Relaxed point defects in CdTeO4 (P2/c)

Each is one defect in a periodic cell, named by the atoms that it adds and removes. Nearby atoms may have rearranged, and its site needn't be the most stable one. Unless it was free, the lattice is the bulk crystal's, which may come from another functional.

One O vacancy (Cd12O47Te12, charge +2), loosely relaxed in r2SCAN:
71
Lattice="5.4734 -5.8622 -5.1512 5.4734 5.8622 -5.1512 4.2165 0 10.3554" pbc="T T T"
O 9.5 -0.82 -8.269
Te 8.168 2.007 -6.457
Cd 10.56 -1.21 -6.404
O 9.47 0.828 -5.833
O 9.013 -2.445 -5.405
O 6.994 2.364 -4.883
O 6.954 -3.579 -4.787
O 11.764 -0.774 -4.629
O 6.666 -0.84 -4.524
O 6.664 5.071 -4.518
Cd 5.253 -4.922 -3.94
Te 7.88 -2.044 -3.879
Cd 10.413 1.019 -3.883
Cd 5.362 1.051 -3.867
Te 7.897 3.847 -3.855
O 4.044 -0.793 -3.182
O 9.036 -0.829 -3.123
O 3.837 -3.493 -2.895
O 8.895 -3.474 -2.79
O 3.759 2.355 -2.836
O 8.852 2.377 -2.846
O 6.683 -2.574 -2.261
O 6.746 3.475 -2.284
O 6.515 0.774 -1.997
O 11.567 0.846 -2.047
Cd 5.144 -0.994 -1.299
Cd 10.328 -0.882 -1.284
Te 2.594 1.943 -1.28
Te 7.698 1.994 -1.272
Te 7.91 -3.593 -1.141
O 13.904 0.744 -0.625
O 3.796 0.752 -0.557
O 8.888 0.793 -0.539
O 3.601 -2.367 -0.272
O 8.627 3.483 -0.262
O 8.759 -2.222 -0.176
O 6.611 -3.434 0.279
O 6.519 2.385 0.285
O 11.61 2.369 0.303
O 6.303 -0.774 0.578
O 11.336 -0.778 0.678
Cd 4.971 0.999 1.288
Te 7.462 3.861 1.294
Te 12.499 -2.027 1.364
Te 7.484 -1.907 1.406
Cd 10.019 1.071 1.358
O 3.556 -0.759 2.039
O 8.652 5.082 2.002
O 8.63 -0.672 2.102
O 8.436 -3.423 2.308
O 8.4 2.395 2.334
O 11.353 -2.412 2.95
O 6.32 -2.344 2.898
O 6.306 3.516 2.868
O 11.423 3.465 2.886
O 6.018 0.821 3.213
O 11.206 0.768 3.22
Te 7.281 -3.843 3.881
Cd 4.728 -1.042 3.889
Cd 9.808 -0.979 3.923
Te 7.243 2.02 3.904
Cd 9.79 4.758 3.892
O 3.229 0.735 4.573
O 8.439 0.813 4.618
O 8.238 -2.39 4.889
O 8.171 3.493 4.933
O 6.072 2.372 5.483
O 5.884 -0.791 5.746
Te 7.079 -2.007 6.454
Cd 4.536 0.961 6.489
O 5.624 0.731 8.379

One O vacancy (Cd12O47Te12, charge +1, atomic moments summing to 0.8 μB), loosely relaxed in r2SCAN:
71
Lattice="5.4734 -5.8622 -5.1512 5.4734 5.8622 -5.1512 4.2165 0 10.3554" pbc="T T T"
O 9.5 -0.797 -8.279
Cd 10.543 -1.181 -6.394
Te 8.157 2.014 -6.445
O 9.459 0.843 -5.814
O 9.005 -2.42 -5.4
O 6.981 2.377 -4.873
O 6.943 -3.551 -4.805
O 11.81 -0.746 -4.651
O 6.716 -0.794 -4.594
O 6.658 5.089 -4.507
Cd 5.282 -4.878 -3.922
Cd 5.367 1.022 -3.877
Te 7.867 -2.015 -3.84
Cd 10.407 1.007 -3.834
Te 7.89 3.864 -3.845
O 4.045 -0.788 -3.168
O 9.063 -0.788 -3.149
O 3.839 -3.487 -2.873
O 8.873 -3.435 -2.816
O 3.78 2.374 -2.832
O 8.843 2.396 -2.84
O 6.675 -2.41 -2.312
O 6.743 3.504 -2.27
O 6.508 0.802 -1.999
O 11.531 0.799 -1.97
Cd 5.167 -0.992 -1.281
Cd 10.217 -1 -1.257
Te 2.607 1.974 -1.266
Te 7.694 2.01 -1.266
Te 7.745 -3.828 -1.212
O 13.904 0.747 -0.59
O 3.806 0.77 -0.558
O 8.87 0.791 -0.543
O 8.624 -2.374 -0.256
O 3.581 -2.347 -0.264
O 8.641 3.483 -0.261
O 6.52 2.403 0.289
O 11.612 2.365 0.33
O 6.509 -3.46 0.35
O 6.284 -0.773 0.608
O 11.341 -0.799 0.644
Te 7.459 -1.991 1.337
Te 12.522 -2.024 1.349
Cd 4.948 1.031 1.307
Cd 10.017 1.028 1.341
Te 7.48 3.873 1.293
O 8.662 -0.781 2.022
O 8.662 5.082 2.02
O 3.534 -0.735 2.057
O 8.411 -3.483 2.318
O 8.419 2.391 2.317
O 6.324 -2.364 2.91
O 11.363 -2.404 2.926
O 6.326 3.521 2.867
O 11.425 3.476 2.899
O 6.071 0.816 3.185
O 11.2 0.779 3.213
Te 7.263 -3.864 3.887
Cd 4.761 -1.025 3.887
Cd 9.789 -1.006 3.895
Te 7.27 2.025 3.888
Cd 9.803 4.797 3.899
O 3.445 0.764 4.624
O 8.464 0.81 4.593
O 8.237 -2.401 4.901
O 8.206 3.493 4.926
O 6.114 2.371 5.473
O 5.899 -0.789 5.762
Te 7.087 -2.008 6.465
Cd 4.561 1.001 6.505
O 5.647 0.752 8.381

One Cd vacancy (Cd11O48Te12, charge -1, atomic moments summing to 0.9 μB), loosely relaxed in r2SCAN:
71
Lattice="5.4734 -5.8622 -5.1512 5.4734 5.8622 -5.1512 4.2165 0 10.3554" pbc="T T T"
O 9.425 -0.791 -8.375
Cd 10.666 -0.868 -6.601
Te 8.101 2.019 -6.446
O 9.281 0.785 -5.734
O 9.081 -2.339 -5.474
O 6.989 -3.481 -4.872
O 6.979 2.357 -4.845
O 6.712 -0.787 -4.567
O 11.775 -0.8 -4.598
Te 7.904 -2.027 -3.89
Cd 5.372 1.013 -3.862
Cd 10.424 0.994 -3.876
Te 7.937 3.835 -3.838
O 4.027 -0.787 -3.161
O 9.079 -0.79 -3.167
O 3.758 2.35 -2.877
O 3.745 -3.477 -2.849
O 8.893 -3.468 -2.842
O 8.854 2.348 -2.823
O 6.803 -2.338 -2.265
O 6.77 3.488 -2.259
O 6.571 -5.043 -2.041
O 6.499 0.797 -1.978
O 11.528 0.805 -1.974
Te 7.721 -3.832 -1.289
Cd 5.167 -1.037 -1.299
Cd 10.186 -1.015 -1.291
Te 2.638 2.017 -1.27
Te 7.683 2.01 -1.255
O 3.841 0.795 -0.586
O 8.863 0.785 -0.541
O 13.859 0.819 -0.491
O 3.611 -2.396 -0.259
O 8.654 -2.38 -0.241
O 8.641 3.488 -0.242
O 6.549 -3.496 0.294
O 6.545 2.364 0.319
O 11.538 2.394 0.321
O 6.308 -0.8 0.58
O 11.277 -0.837 0.599
O 1.296 -0.786 0.658
Te 7.479 -2.02 1.312
Te 12.491 -2.033 1.323
Cd 4.948 0.991 1.298
Cd 10.007 0.996 1.333
Te 7.476 3.861 1.316
O 3.678 -0.835 2.034
O 8.648 -0.799 2.049
O 8.655 5.065 2.085
O 8.408 -3.494 2.33
O 8.413 2.368 2.314
O 6.304 -2.383 2.867
O 11.339 -2.408 2.89
O 6.316 3.488 2.877
O 11.348 3.525 2.954
O 6.095 0.784 3.172
O 11.115 0.799 3.217
Te 7.237 -3.832 3.917
Cd 4.769 -1.019 3.92
Cd 9.791 -1.039 3.927
Te 7.274 2.007 3.886
Cd 9.763 4.988 4.079
O 3.43 0.803 4.603
O 8.459 0.796 4.609
O 8.157 -2.342 4.896
O 8.182 3.485 4.892
O 6.102 2.346 5.456
O 5.875 -0.79 5.797
Te 7.053 -2.025 6.517
Cd 4.531 0.995 6.505
O 5.678 0.778 8.363

One Te vacancy (Cd12O48Te11, charge -6), loosely relaxed in r2SCAN:
71
Lattice="5.4734 -5.8622 -5.1512 5.4734 5.8622 -5.1512 4.2165 0 10.3554" pbc="T T T"
O 9.469 -0.81 -8.374
Cd 10.481 -1.037 -6.383
Te 8.076 2.036 -6.417
O 9.375 0.9 -5.817
O 9.333 -2.709 -5.642
O 6.78 -3.504 -5.245
O 6.932 2.457 -4.855
O 11.825 -0.799 -4.586
O 6.642 -0.535 -4.473
Cd 5.347 0.976 -3.897
Cd 10.448 0.98 -3.803
Te 7.894 3.919 -3.85
Cd 5.605 -4.491 -3.717
O 9.153 -0.531 -3.234
O 3.968 -0.8 -3.115
O 3.741 2.279 -3.06
O 3.694 -3.469 -2.872
O 8.856 2.455 -2.845
O 9.015 -3.501 -2.453
O 6.757 3.531 -2.274
O 6.461 -2.705 -2.06
O 6.623 -5.302 -1.939
O 11.596 0.77 -1.867
O 6.413 0.9 -1.883
Cd 9.982 -1.214 -1.481
Te 7.663 -3.884 -1.25
Cd 5.305 -1.039 -1.314
Te 2.655 1.976 -1.298
Te 7.712 2.036 -1.283
O 3.692 0.556 -0.61
O 8.867 0.811 -0.54
O 3.558 -2.331 -0.273
O 8.697 3.532 -0.307
O 8.62 -2.407 -0.092
O 6.623 2.391 0.324
O 11.511 2.381 0.403
O 6.574 -3.58 0.509
O 11.314 -0.876 0.451
O 1.213 -0.722 0.643
O 6.321 -0.807 0.673
Te 12.537 -2.043 1.236
Cd 4.71 1.372 1.166
Cd 10.004 0.816 1.325
Te 7.553 3.889 1.28
Te 7.469 -2.04 1.417
O 3.628 -0.723 1.96
O 8.705 5.094 2.076
O 8.691 -0.873 2.203
O 8.497 2.38 2.251
O 8.436 -3.497 2.482
O 11.386 -2.409 2.747
O 6.394 3.514 2.829
O 6.304 -2.361 2.981
O 6.072 0.832 2.977
O 11.31 3.533 2.962
O 11.139 0.813 3.191
Cd 4.727 -0.829 3.828
Te 7.274 1.992 3.784
Te 7.26 -3.869 4.022
Cd 9.804 5.031 3.98
Cd 10.02 -1.209 4.129
O 8.412 0.768 4.522
O 8.463 -5.029 4.828
O 3.28 0.71 4.798
O 8.229 3.499 4.824
O 8.139 -2.347 4.976
O 6.098 2.362 5.324
O 5.829 -0.766 5.729
Te 6.981 -1.971 6.526
Cd 4.529 1.139 6.479
O 5.779 0.709 8.16

One Te vacancy (Cd12O48Te11, charge -4, atomic moments summing to 1.6 μB), loosely relaxed in r2SCAN:
71
Lattice="5.4734 -5.8622 -5.1512 5.4734 5.8622 -5.1512 4.2165 0 10.3554" pbc="T T T"
O 9.489 -0.797 -8.418
Cd 10.529 -1.028 -6.469
Te 8.093 2.025 -6.41
O 9.342 0.851 -5.746
O 9.315 -2.635 -5.64
O 6.759 -3.404 -5.242
O 6.946 2.419 -4.847
O 6.798 -0.462 -4.707
O 11.732 -0.848 -4.546
O 6.685 5.113 -4.528
Cd 5.334 0.979 -3.899
Te 7.896 3.91 -3.851
Cd 5.619 -4.51 -3.767
Cd 10.461 0.982 -3.795
O 4.046 -0.843 -3.146
O 3.75 2.294 -3.048
O 3.711 -3.502 -2.858
O 8.959 -0.344 -2.886
O 8.853 2.445 -2.849
O 9.04 -3.406 -2.453
O 6.754 3.513 -2.285
O 6.486 -2.628 -2.071
O 6.62 -5.248 -1.956
O 11.604 0.743 -1.885
O 6.414 0.876 -1.933
Cd 10.1 -1.334 -1.384
Te 7.668 -3.835 -1.265
Te 2.645 2.026 -1.286
Te 7.696 2.026 -1.294
Cd 5.261 -1.03 -1.237
O 3.684 0.608 -0.593
O 8.886 0.808 -0.6
O 3.56 -2.349 -0.269
O 8.661 3.534 -0.312
O 8.608 -2.395 -0.075
O 6.612 2.36 0.312
O 11.531 2.355 0.403
O 6.561 -3.563 0.495
O 11.339 -0.864 0.461
O 6.295 -0.797 0.712
Te 12.561 -2.046 1.23
Cd 4.703 1.353 1.207
Cd 10.011 0.816 1.317
Te 7.531 3.863 1.267
Te 7.445 -2.041 1.42
O 3.62 -0.732 1.973
O 8.685 5.071 2.039
O 8.666 -0.852 2.177
O 8.487 2.353 2.249
O 8.428 -3.486 2.486
O 11.397 -2.389 2.729
O 6.4 3.48 2.823
O 6.295 -2.386 3.002
O 6.085 0.822 3.012
O 11.344 3.526 2.961
O 11.122 0.803 3.248
Te 7.298 1.973 3.793
Cd 4.726 -0.838 3.85
Cd 9.806 5.024 3.945
Te 7.249 -3.882 4.009
Cd 9.91 -1.285 4.015
O 8.42 0.737 4.539
O 8.46 -5.035 4.791
O 3.278 0.741 4.772
O 8.245 3.469 4.803
O 8.143 -2.374 4.982
O 6.113 2.366 5.313
O 5.848 -0.792 5.761
Te 7.004 -1.997 6.533
Cd 4.53 1.127 6.473
O 5.772 0.746 8.182

One Te vacancy (Cd12O48Te11, charge -2, atomic moments summing to 1.7 μB), loosely relaxed in r2SCAN:
71
Lattice="5.4734 -5.8622 -5.1512 5.4734 5.8622 -5.1512 4.2165 0 10.3554" pbc="T T T"
O 9.515 -0.733 -8.442
Cd 10.594 -1 -6.523
Te 8.087 1.993 -6.414
O 9.267 -2.511 -5.662
O 9.318 0.815 -5.687
O 6.707 -3.239 -5.247
O 6.948 2.33 -4.828
O 11.679 -0.865 -4.521
O 6.688 5.058 -4.546
O 7.268 -0.856 -3.951
Cd 10.54 1.089 -3.863
Cd 5.608 -4.532 -3.843
O 8.491 -0.854 -3.768
Cd 5.251 1.089 -3.838
Te 7.896 3.861 -3.85
O 4.112 -0.865 -3.179
O 3.737 2.38 -3.008
O 3.722 -3.54 -2.852
O 8.844 2.33 -2.874
O 9.083 -3.235 -2.454
O 6.77 3.476 -2.277
O 6.649 -5.156 -2
O 6.519 -2.516 -2.04
O 6.472 0.815 -2.014
O 11.522 0.721 -1.939
Cd 10.115 -1.275 -1.376
Te 7.688 -3.747 -1.279
Te 7.704 1.992 -1.289
Te 2.629 2.115 -1.271
Cd 5.197 -1.001 -1.179
O 8.886 0.706 -0.663
O 3.671 0.709 -0.548
O 13.894 0.805 -0.438
O 3.547 -2.386 -0.272
O 8.66 3.473 -0.299
O 8.618 -2.296 -0.07
O 6.597 2.323 0.302
O 11.362 -0.805 0.44
O 11.534 2.338 0.382
O 6.582 -3.482 0.46
O 6.277 -0.731 0.74
Te 12.568 -1.981 1.229
Cd 10.005 0.823 1.327
Cd 4.71 1.329 1.297
Te 7.506 3.843 1.278
Te 7.439 -1.98 1.426
O 3.632 -0.806 1.997
O 8.673 5.068 1.994
O 8.646 -0.804 2.214
O 8.474 2.338 2.273
O 8.396 -3.471 2.458
O 11.387 -2.298 2.723
O 6.391 3.474 2.841
O 6.257 -2.4 2.989
O 11.345 3.474 2.955
O 6.112 0.804 3.094
O 11.12 0.706 3.318
Te 7.329 1.966 3.845
Cd 4.719 -0.855 3.906
Cd 9.815 5.009 3.902
Te 7.205 -3.896 3.96
Cd 9.892 -1.275 4.03
O 8.484 0.721 4.594
O 3.314 0.825 4.728
O 8.276 3.461 4.817
O 8.141 -2.388 4.965
O 6.14 2.389 5.349
O 5.862 -0.793 5.813
Te 7.027 -2.02 6.531
Cd 4.53 1.157 6.479
O 5.748 0.824 8.23

One Te vacancy (Cd12O48Te11, charge -3, atomic moments summing to 2.5 μB), loosely relaxed in r2SCAN:
71
Lattice="5.4734 -5.8622 -5.1512 5.4734 5.8622 -5.1512 4.2165 0 10.3554" pbc="T T T"
O 9.492 -0.789 -8.391
Cd 10.505 -1.01 -6.419
Te 8.078 2.039 -6.417
O 9.314 0.869 -5.723
O 9.296 -2.645 -5.619
O 6.8 -3.424 -5.191
O 6.924 2.424 -4.851
O 6.802 -0.487 -4.617
O 11.749 -0.836 -4.542
O 6.681 5.113 -4.525
Cd 5.32 0.999 -3.883
Cd 5.565 -4.58 -3.791
Cd 10.471 1.066 -3.82
Te 7.874 3.892 -3.844
O 9.438 -0.855 -3.417
O 4.048 -0.837 -3.15
O 3.747 2.309 -3.016
O 3.713 -3.497 -2.859
O 8.829 2.387 -2.859
O 9.022 -3.436 -2.467
O 6.748 3.507 -2.265
O 6.55 -2.551 -2.104
O 6.487 0.824 -1.964
O 6.556 -5.196 -1.929
O 11.57 0.764 -1.912
Cd 10.078 -1.197 -1.355
Te 7.634 -3.81 -1.254
Te 2.644 2.009 -1.296
Te 7.694 2.023 -1.275
Cd 5.246 -1.031 -1.234
O 3.707 0.614 -0.603
O 8.896 0.783 -0.611
O 3.546 -2.344 -0.262
O 8.66 3.507 -0.29
O 8.606 -2.35 -0.101
O 6.598 2.347 0.322
O 11.533 2.366 0.385
O 6.549 -3.505 0.47
O 11.337 -0.833 0.489
O 6.295 -0.757 0.713
Cd 4.727 1.287 1.228
Te 12.547 -2.026 1.253
Cd 10.004 0.856 1.334
Te 7.516 3.856 1.292
Te 7.454 -1.999 1.416
O 3.604 -0.764 1.999
O 8.683 5.071 2.036
O 8.672 -0.827 2.188
O 8.465 2.357 2.274
O 8.413 -3.475 2.456
O 11.391 -2.378 2.765
O 6.383 3.489 2.85
O 11.34 3.526 2.948
O 6.287 -2.374 2.984
O 6.062 0.826 3.055
O 11.116 0.801 3.259
Te 7.275 1.984 3.83
Cd 4.715 -0.858 3.875
Cd 9.791 4.987 3.947
Te 7.237 -3.865 3.983
Cd 9.917 -1.234 4.042
O 8.405 0.747 4.566
O 8.441 -5.036 4.748
O 3.273 0.775 4.75
O 8.232 3.474 4.833
O 8.15 -2.37 4.965
O 6.099 2.38 5.356
O 5.848 -0.782 5.769
Te 7.013 -1.993 6.522
Cd 4.518 1.122 6.479
O 5.741 0.747 8.21

One Te vacancy (Cd12O48Te11, charge -1, atomic moments summing to 0.9 μB), loosely relaxed in r2SCAN:
71
Lattice="5.4734 -5.8622 -5.1512 5.4734 5.8622 -5.1512 4.2165 0 10.3554" pbc="T T T"
O 9.492 -0.716 -8.365
Cd 10.717 -0.896 -6.529
Te 8.102 2.002 -6.403
O 9.358 0.849 -5.674
O 9.091 -2.286 -5.59
O 6.702 -3.376 -5.214
O 6.959 2.326 -4.816
O 6.697 5.06 -4.551
O 11.633 -0.885 -4.48
O 8.461 -1.224 -4.427
O 7.234 -1.109 -4.306
Cd 5.528 -4.607 -3.844
Cd 5.246 1.119 -3.779
Cd 10.562 1.143 -3.847
Te 7.891 3.852 -3.844
O 4.097 -0.838 -3.153
O 8.844 2.343 -2.855
O 3.735 -3.513 -2.839
O 3.766 2.456 -2.845
O 9.122 -3.2 -2.498
O 6.746 3.457 -2.275
O 6.588 -2.45 -2.089
O 6.662 -5.097 -2.03
O 6.53 0.761 -2.043
O 11.521 0.734 -1.93
Cd 10.136 -1.218 -1.362
Te 7.724 -3.697 -1.318
Te 7.697 1.976 -1.277
Te 2.527 2.056 -1.301
Cd 5.227 -1.018 -1.187
O 8.895 0.716 -0.638
O 3.783 0.892 -0.564
O 13.889 0.785 -0.458
O 3.547 -2.356 -0.268
O 8.625 3.465 -0.275
O 8.647 -2.277 -0.079
O 6.562 2.316 0.308
O 6.596 -3.445 0.429
O 11.548 2.35 0.382
O 11.354 -0.79 0.494
O 6.269 -0.71 0.746
Te 12.549 -1.958 1.283
Cd 10.009 0.885 1.343
Te 7.473 3.824 1.309
Te 7.452 -1.962 1.41
Cd 4.761 1.208 1.404
O 3.616 -0.805 2.016
O 8.644 5.062 1.998
O 8.638 -0.769 2.197
O 8.457 2.339 2.312
O 8.407 -3.458 2.454
O 11.33 -2.337 2.769
O 6.385 3.467 2.898
O 6.272 -2.399 2.98
O 11.347 3.464 2.953
O 6.13 0.778 3.189
O 11.159 0.703 3.315
Cd 4.71 -0.916 3.929
Te 7.327 1.976 3.906
Cd 9.786 4.949 3.903
Te 7.22 -3.883 3.961
Cd 9.833 -1.184 4.024
O 8.519 0.757 4.646
O 3.312 0.839 4.675
O 8.279 3.467 4.895
O 8.17 -2.384 4.975
O 6.169 2.374 5.447
O 5.861 -0.793 5.811
Te 7.036 -2.006 6.529
Cd 4.476 1.12 6.46
O 5.758 0.733 8.188

One interstitial O atom (Cd12O49Te12, charge -2), loosely relaxed in r2SCAN:
73
Lattice="5.4734 -5.8622 -5.1512 5.4734 5.8622 -5.1512 4.2165 0 10.3554" pbc="T T T"
O 9.558 -0.819 -8.226
Te 8.132 2.003 -6.482
Cd 10.87 -1.016 -6.315
O 9.318 0.781 -5.779
O 8.992 -2.288 -5.452
O 6.919 -3.459 -4.862
O 6.976 2.346 -4.912
O 6.605 -0.781 -4.605
O 6.73 5.034 -4.56
O 11.163 -1.097 -4.036
Te 7.839 -1.941 -3.875
Cd 10.434 1.003 -3.862
Te 7.912 3.798 -3.852
Cd 5.373 -4.885 -3.837
Cd 5.376 1.066 -3.85
O 3.985 -0.728 -3.142
O 8.822 -0.633 -3.069
O 3.842 -3.433 -2.86
O 8.834 -3.369 -2.9
O 8.857 2.284 -2.894
O 3.809 2.382 -2.799
O 6.695 -2.354 -2.288
O 6.78 3.38 -2.323
O 6.577 -5.01 -2.002
O 6.441 0.796 -1.961
O 11.546 0.866 -1.923
Cd 10.278 -1.06 -1.383
Te 7.736 -3.761 -1.287
Cd 5.126 -0.966 -1.266
Te 2.634 2.045 -1.256
Te 7.775 1.874 -1.248
O 8.74 0.436 -0.59
O 3.809 0.847 -0.483
O 3.594 -2.393 -0.285
O 8.569 -2.254 -0.267
O 7.686 4.983 -0.33
O 9.008 2.924 -0.194
O 6.589 -3.521 0.328
O 6.585 2.383 0.264
O 11.684 2.352 0.376
O 6.21 -0.808 0.633
O 11.391 -0.806 0.601
Cd 9.932 1.084 1.194
Te 7.426 3.986 1.221
Te 7.456 -1.965 1.33
Te 12.577 -2.005 1.35
Cd 4.993 1.066 1.4
O 3.633 -0.843 1.987
O 8.642 -0.741 2.018
O 8.587 5.143 2.146
O 8.443 -3.438 2.329
O 8.447 2.443 2.338
O 11.376 -2.371 2.893
O 6.331 -2.333 2.917
O 11.414 3.512 2.909
O 6.363 3.431 2.993
O 11.166 0.825 3.09
O 6.188 0.713 3.197
Cd 9.815 -0.954 3.833
Te 7.293 -3.8 3.91
Te 7.31 2.009 3.889
Cd 9.798 4.831 3.921
Cd 4.444 -1.06 4.018
O 3.74 1.153 4.428
O 8.496 -5.012 4.613
O 8.521 0.814 4.617
O 8.227 -2.305 4.905
O 8.288 3.477 4.98
O 6.205 2.332 5.535
O 5.823 -0.819 5.768
Te 7.067 -1.979 6.477
Cd 4.522 1.001 6.491
O 5.686 0.804 8.378

One interstitial O atom (Cd12O49Te12, charge -1, atomic moments summing to 0.9 μB), loosely relaxed in r2SCAN:
73
Lattice="5.4734 -5.8622 -5.1512 5.4734 5.8622 -5.1512 4.2165 0 10.3554" pbc="T T T"
O 9.541 -0.806 -8.258
Te 8.126 2.004 -6.463
Cd 10.762 -1.022 -6.364
O 9.314 0.789 -5.753
O 9.015 -2.312 -5.443
O 6.938 -3.461 -4.86
O 6.968 2.352 -4.899
O 6.651 -0.772 -4.593
O 6.713 5.048 -4.561
O 11.296 -0.976 -4.128
Te 7.864 -1.953 -3.867
Te 7.892 3.815 -3.852
Cd 5.384 -4.862 -3.837
Cd 5.378 1.051 -3.842
Cd 10.422 1.065 -3.843
O 4.001 -0.743 -3.137
O 8.923 -0.684 -3.083
O 3.829 -3.446 -2.852
O 8.843 -3.401 -2.884
O 8.852 2.327 -2.864
O 3.8 2.381 -2.823
O 6.716 -2.352 -2.288
O 6.733 3.366 -2.338
O 6.553 -5.012 -1.972
O 6.476 0.764 -1.962
O 11.556 0.855 -1.928
Te 7.733 -3.769 -1.282
Cd 5.136 -0.99 -1.264
Cd 10.279 -1.04 -1.337
Te 7.747 1.909 -1.259
Te 2.636 2.036 -1.265
O 8.8 0.555 -0.576
O 3.819 0.834 -0.513
O 7.565 4.874 -0.375
O 3.589 -2.386 -0.266
O 8.594 -2.267 -0.268
O 8.929 3.083 -0.185
O 6.591 -3.505 0.329
O 6.571 2.371 0.282
O 11.659 2.368 0.363
O 6.23 -0.804 0.632
O 11.379 -0.797 0.607
Cd 9.972 1.064 1.239
Te 7.473 -1.969 1.327
Te 12.563 -2.004 1.343
Te 7.451 3.897 1.26
Cd 4.967 1.037 1.375
O 3.593 -0.822 2.025
O 8.653 -0.744 2.026
O 8.611 5.103 2.076
O 8.446 -3.442 2.335
O 8.44 2.404 2.339
O 11.378 -2.372 2.897
O 6.338 -2.34 2.911
O 6.347 3.429 2.935
O 11.407 3.506 2.915
O 11.164 0.813 3.125
O 6.158 0.726 3.193
Te 7.296 -3.81 3.913
Cd 9.813 -0.969 3.862
Te 7.295 2 3.899
Cd 9.792 4.842 3.911
Cd 4.615 -1.034 3.953
O 3.665 1.064 4.478
O 8.495 -5.025 4.615
O 8.498 0.806 4.628
O 8.226 -2.321 4.914
O 8.253 3.487 4.944
O 6.17 2.354 5.507
O 5.842 -0.802 5.781
Te 7.07 -1.983 6.489
Cd 4.534 1.018 6.501
O 5.682 0.799 8.376

One interstitial Cd atom (Cd13O48Te12, charge +2), loosely relaxed in r2SCAN:
73
Lattice="5.4734 -5.8622 -5.1512 5.4734 5.8622 -5.1512 4.2165 0 10.3554" pbc="T T T"
O 9.478 -0.698 -8.279
Cd 10.601 -0.975 -6.425
Te 8.139 2.063 -6.443
O 9.314 0.851 -5.718
O 9.052 -2.347 -5.396
O 6.96 -3.458 -4.868
O 6.975 2.444 -4.88
O 11.745 -0.731 -4.559
O 6.69 -0.739 -4.544
Cd 5.38 -4.8 -3.877
Cd 5.378 1.091 -3.875
Te 7.913 3.929 -3.909
Te 7.861 -1.969 -3.844
Cd 10.363 0.977 -3.787
O 4.077 -0.743 -3.204
O 9.022 -0.757 -3.074
O 3.796 -3.461 -2.887
O 3.783 2.446 -2.87
O 8.87 2.454 -2.855
O 8.844 -3.416 -2.83
O 6.716 -2.425 -2.283
O 6.739 3.56 -2.34
O 6.556 -5.159 -2.071
O 6.537 0.853 -1.972
O 11.507 0.748 -1.905
Te 7.698 -3.939 -1.327
Cd 5.195 -0.985 -1.325
Te 2.623 2.06 -1.303
Te 7.694 2.141 -1.342
Cd 10.153 -1.036 -1.215
O 3.837 0.821 -0.663
O 13.89 0.703 -0.478
O 8.848 0.915 -0.478
O 8.62 -2.492 -0.277
O 3.597 -2.309 -0.312
O 8.599 3.584 -0.293
O 6.542 -3.684 0.272
O 6.52 2.432 0.298
O 11.602 2.461 0.273
O 1.288 -0.7 0.531
O 6.288 -1.038 0.623
O 11.336 -0.745 0.616
Te 7.487 -2.32 1.297
Cd 7.514 0.609 1.329
Cd 4.689 1.106 1.279
Cd 10.311 1.123 1.326
Te 7.487 3.968 1.305
Te 12.536 -1.926 1.37
O 8.713 -1.069 1.981
O 3.649 -0.759 1.992
O 8.71 5.126 2.012
O 8.417 -3.699 2.319
O 8.454 2.441 2.318
O 11.397 3.513 2.846
O 6.359 -2.484 2.877
O 11.382 -2.307 2.92
O 6.372 3.594 2.905
O 6.125 0.924 3.093
O 11.141 0.82 3.271
Cd 4.817 -1.044 3.832
Te 7.277 -3.937 3.927
Cd 9.787 -0.987 3.938
Cd 9.85 4.888 3.881
Te 7.274 2.154 3.959
O 3.459 0.74 4.513
O 8.436 0.861 4.572
O 8.265 -2.425 4.887
O 8.234 3.566 4.951
O 6.098 2.464 5.469
O 5.963 -0.747 5.679
Te 7.118 -1.965 6.447
Cd 4.612 0.975 6.393
O 5.66 0.853 8.325

One interstitial Te atom (Cd12O48Te13, charge +6), loosely relaxed in r2SCAN:
73
Lattice="5.4734 -5.8622 -5.1512 5.4734 5.8622 -5.1512 4.2165 0 10.3554" pbc="T T T"
O 9.269 -0.685 -8.377
Cd 10.454 -0.878 -6.505
Te 8.081 2.178 -6.383
O 9.285 0.937 -5.746
O 9.072 -2.37 -5.397
O 6.981 -3.448 -4.825
O 6.955 2.531 -4.799
O 6.736 -0.717 -4.564
O 11.574 -0.856 -4.529
Cd 5.357 -4.686 -3.865
Cd 5.407 1.037 -3.917
Te 7.863 4.003 -3.861
Te 7.889 -1.934 -3.842
Cd 10.308 1.053 -3.831
O 4.064 -0.737 -3.237
O 9.009 -0.679 -3.068
O 3.644 -3.488 -2.944
O 3.812 2.367 -2.849
O 8.851 2.48 -2.769
O 8.901 -3.336 -2.75
O 6.726 -2.387 -2.273
O 6.637 3.576 -2.303
O 6.513 -5.127 -2.04
O 6.515 0.788 -2
O 11.504 0.834 -1.976
Cd 10.231 -1.103 -1.374
Cd 5.132 -1.003 -1.362
Te 7.576 2.14 -1.42
Te 7.668 -3.902 -1.329
Te 2.606 2.023 -1.267
O 3.811 0.765 -0.661
O 13.725 0.752 -0.407
O 8.707 0.869 -0.324
O 8.433 3.537 -0.284
O 8.636 -2.435 -0.241
O 3.591 -2.242 -0.232
O 11.456 2.565 0.196
O 6.457 -3.518 0.25
O 6.535 2.097 0.428
O 11.231 -1.139 0.512
O 6.525 -0.71 0.595
O 1.26 -0.593 0.629
Te 7.503 -2.303 1.273
Te 12.558 -2.142 1.336
Te 7.669 0.705 1.259
Cd 4.515 1.073 1.308
Te 7.46 4.047 1.31
Cd 11.463 0.756 1.357
O 8.652 -0.783 1.922
O 8.747 5.074 2.037
O 3.646 -0.769 2.088
O 8.569 2.144 2.194
O 8.488 -3.532 2.353
O 6.348 -2.35 2.786
O 6.434 0.786 2.774
O 11.373 -2.391 2.88
O 6.53 3.46 2.917
O 11.393 3.655 2.915
O 11.004 0.979 3.399
Te 7.236 -3.824 3.907
Cd 4.709 -1.142 3.933
Cd 9.88 -1.049 3.939
Te 7.448 2.03 3.969
Cd 9.828 4.976 3.985
O 8.465 0.659 4.573
O 3.396 0.767 4.569
O 8.197 -2.361 4.859
O 8.357 3.427 4.952
O 6.2 2.226 5.378
O 5.922 -0.662 5.641
Te 7.038 -1.894 6.447
Cd 4.59 1.001 6.431
O 5.608 0.849 8.366
